Relaxed surfaces of AlNSiC (Pmn21)

Miller indices refer to the conventional cell with roughly a = 3.1 Å, b = 5.4 Å, c = 5.0 Å. A slab's termination, or an adsorbate's site, needn't be the most stable one. Unless it was free, the lattice is the bulk crystal's, which may come from another functional.

A (010) slab (6 Al, 6 C, 6 N and 6 Si atoms), relaxed in r2SCAN+rVV10 with the first 8 atoms held:
24
Lattice="3.0838 0 0 0 5.0321 0 0 0 28.2122" pbc="T T F"
N 0 3.07 12.301
Al 0 4.996 12.356
Al 1.542 2.48 13.246
N 1.542 0.554 13.302
Si 1.542 0.028 15.032
C 1.542 3.193 15.09
C 0 0.677 15.853
Si 0 2.544 15.911
N 0 3.09 7.009
Al 0 4.826 7.29
Al 1.542 2.505 7.802
N 1.542 0.581 7.933
Si 1.542 0.021 9.724
C 1.542 3.197 9.746
C 0 0.689 10.507
Si 0 2.563 10.556
N 0 3.073 17.65
Al 0 5.004 17.704
N 1.542 0.554 18.631
Al 1.542 2.466 18.569
Si 1.542 0.107 20.428
C 1.542 3.286 20.456
Si 0 2.491 20.992
C 0 0.77 21.098

A (110) slab (8 Al, 8 C, 8 N and 8 Si atoms), relaxed in r2SCAN+rVV10:
32
Lattice="5.0321 0 0 0 6.1673 0 0 0 22.8853" pbc="T T F"
C 0.709 4.198 7.035
N 0.604 1.206 7.079
Al 2.378 1.178 7.2
Si 2.403 4.23 7.281
Si 0.08 2.686 7.82
N 3.11 5.749 7.818
Al 5.031 5.801 7.791
C 3.247 2.748 7.902
C 0.675 2.644 9.644
Si 2.531 2.693 9.692
N 0.548 5.833 9.692
Al 2.463 5.786 9.692
Si 0.032 1.159 10.544
N 3.072 4.194 10.516
Al 5.004 4.243 10.534
C 3.195 1.211 10.579
C 0.679 1.101 12.306
Si 2.549 1.153 12.341
Al 2.488 4.237 12.351
N 0.556 4.285 12.369
N 3.064 2.646 13.193
Al 4.979 2.694 13.193
Si 0.015 5.787 13.193
C 3.192 5.836 13.241
C 0.731 5.731 14.983
N 0.594 2.731 15.067
Al 2.515 2.679 15.094
Si 2.596 5.794 15.066
Si 4.919 4.249 15.604
Al 4.894 1.135 15.685
N 3.12 1.107 15.807
C 3.225 4.281 15.851

A (100) slab (8 Al, 8 C, 8 N and 8 Si atoms), relaxed in r2SCAN+rVV10:
32
Lattice="5.0321 0 0 0 5.3409 0 0 0 24.7133" pbc="T T F"
C 0.724 3.065 6.962
N 3.13 4.828 6.99
Al 4.93 4.757 7.084
Si 2.424 3.304 7.221
Al 2.487 0.464 8.443
N 0.563 0.504 8.473
Si 0.054 2.227 8.454
C 3.222 2.28 8.504
C 0.678 3.042 10.043
N 3.066 4.851 10.035
Al 4.998 4.894 10.044
Si 2.544 3.12 10.06
Al 2.481 0.447 11.579
N 0.554 0.497 11.585
Si 0.031 2.228 11.582
C 3.197 2.289 11.588
C 0.681 3.051 13.126
Si 2.547 3.113 13.131
N 3.07 4.844 13.128
Al 4.997 4.894 13.134
Al 2.482 0.447 14.669
N 0.55 0.49 14.679
Si 0.028 2.221 14.653
C 3.194 2.299 14.67
C 0.706 3.061 16.209
N 3.079 4.837 16.24
Si 2.57 3.114 16.259
Al 5.003 4.877 16.271
Si 4.94 2.037 17.492
Al 2.413 0.584 17.629
N 0.614 0.513 17.724
C 3.24 2.276 17.751

A (130) slab (14 Al, 14 C, 14 N and 14 Si atoms), relaxed in r2SCAN+rVV10:
56
Lattice="5.0321 0 0 0 10.6824 0 0 0 23.2806" pbc="T T F"
N 3.104 2.447 6.983
C 0.729 9.563 6.973
N 0.608 4.23 7.082
C 3.273 7.83 7.113
Al 4.864 2.61 7.202
Al 2.401 4.092 7.178
Si 5.013 7.975 7.237
Si 2.432 9.38 7.253
Al 2.484 1.565 8.486
Si 0.051 5.112 8.502
C 0.71 6.851 8.486
Si 2.57 6.877 8.524
N 3.083 10.445 8.495
Al 5.003 10.481 8.511
N 0.561 1.585 8.591
C 3.218 5.151 8.603
C 0.679 4.205 10.042
Si 0.028 2.458 10.112
C 3.191 2.468 10.148
Si 2.546 4.217 10.101
N 3.069 7.754 10.054
Al 4.996 7.793 10.101
N 0.549 9.609 10.139
Al 2.476 9.568 10.115
C 0.679 1.524 11.584
Si 2.545 1.556 11.634
N 3.075 5.089 11.593
Al 5.001 5.12 11.636
Al 2.485 6.897 11.644
Si 0.029 10.462 11.646
N 0.559 6.928 11.687
C 3.195 10.493 11.697
N 3.065 2.409 13.142
C 0.675 9.55 13.133
Al 4.992 2.45 13.165
Al 2.48 4.224 13.179
N 0.553 4.264 13.227
Si 0.03 7.8 13.18
C 3.195 7.812 13.238
Si 2.545 9.56 13.168
C 0.702 6.866 14.678
N 3.077 10.432 14.689
Al 2.487 1.536 14.769
N 0.567 1.572 14.786
Si 0.054 5.141 14.757
C 3.226 5.167 14.795
Si 2.567 6.905 14.778
Al 5 10.452 14.794
Si 4.948 2.638 16.028
Si 2.497 4.043 16.044
Al 4.917 7.926 16.103
Al 2.348 9.407 16.079
C 0.757 4.188 16.168
N 3.124 7.787 16.199
C 3.245 2.454 16.307
N 0.588 9.571 16.297

A (120) slab (24 Al, 24 C, 24 N and 24 Si atoms), relaxed in r2SCAN+rVV10:
96
Lattice="5.0321 0 0 0 16.3175 0 0 0 26.4646" pbc="T T F"
C 0.733 14.816 6.946
Si 2.431 14.696 7.239
C 3.28 13.158 7.429
Si 5.02 13.316 7.52
N 0.592 1.488 8.091
N 0.612 9.596 8.096
Al 2.369 1.416 8.195
Al 2.405 9.48 8.216
N 3.094 16.021 8.217
Al 5.019 16.083 8.221
N 3.11 7.83 8.352
Al 4.872 8.029 8.534
C 0.712 12.443 8.955
Si 2.57 12.479 8.984
C 0.7 4.342 9.057
Si 0.07 2.644 9.284
Si 2.398 4.281 9.325
Si 0.053 10.742 9.313
C 3.235 2.67 9.382
C 3.22 10.803 9.4
Al 2.489 7.267 9.999
Al 2.468 15.417 10.019
N 0.544 15.471 10.027
N 0.568 7.306 10.101
N 3.069 13.641 10.314
N 3.096 5.498 10.366
Al 5.013 5.533 10.365
Al 4.998 13.689 10.351
C 0.669 1.998 10.993
C 0.682 10.154 11.002
Si 2.528 2.025 11.059
Si 2.549 10.179 11.054
Si 0.034 0.288 11.337
C 3.193 0.323 11.387
Si 0.033 8.455 11.417
C 3.195 8.474 11.448
Al 2.481 13.1 12.037
N 0.55 5.004 12.135
Al 2.471 4.967 12.112
N 0.556 13.141 12.074
N 3.068 3.169 12.343
N 3.077 11.321 12.345
Al 5.002 3.208 12.38
Al 5.002 11.359 12.385
C 0.68 7.829 13.044
C 0.675 15.973 12.977
Si 2.539 16.013 13.031
Si 2.546 7.868 13.081
Si 0.023 6.131 13.434
Si 0.03 14.276 13.383
C 3.196 14.315 13.42
C 3.191 6.171 13.488
Al 2.486 2.619 14.085
N 0.552 2.658 14.122
N 0.561 10.823 14.119
Al 2.486 10.785 14.08
N 3.066 0.823 14.33
Al 4.987 0.86 14.353
N 3.072 9.004 14.391
Al 4.997 9.045 14.427
C 0.679 13.67 15.017
Si 2.549 13.689 15.048
C 0.677 5.504 15.078
Si 2.55 5.539 15.128
Si 0.012 3.802 15.405
Si 0.033 11.966 15.411
C 3.185 3.829 15.472
C 3.198 11.99 15.462
N 0.58 0.329 16.099
Al 2.497 0.294 16.1
Al 2.482 8.455 16.114
N 0.553 8.504 16.151
N 3.06 6.673 16.438
Al 4.984 6.728 16.446
N 3.084 14.839 16.364
Al 5.005 14.877 16.465
Si 4.914 1.546 17.14
C 0.719 3.157 17.083
C 0.704 11.342 17.064
Si 2.587 3.183 17.181
Si 2.57 11.403 17.152
C 3.216 1.485 17.408
Si 0.054 9.665 17.481
C 3.228 9.701 17.509
Al 2.356 14.116 17.931
N 0.594 14.315 18.112
N 0.578 6.123 18.247
Al 2.503 6.061 18.243
Al 4.921 12.665 18.249
Al 4.885 4.411 18.27
N 3.108 4.339 18.373
N 3.128 12.549 18.369
Si 2.504 8.828 18.944
C 0.764 8.987 19.036
Si 4.947 7.449 19.225
C 3.249 7.329 19.518
